Relaxed crystal structures

GaNb3N4 (Pm-3m), relaxed in PBEsol:
{"group": "Pm-3m", "cell": {"a": 4.382}, "sites": [["Ga", "1a", 0, 0, 0], ["Nb", "3c", 0, 0.5, 0.5], ["N", "1b", 0.5, 0.5, 0.5], ["N", "3d", 0.5, 0, 0]]}

AlNb3N4 (Pm-3m), relaxed in PBEsol:
{"group": "Pm-3m", "cell": {"a": 4.341}, "sites": [["Al", "1a", 0, 0, 0], ["Nb", "3c", 0, 0.5, 0.5], ["N", "1b", 0.5, 0.5, 0.5], ["N", "3d", 0.5, 0, 0]]}
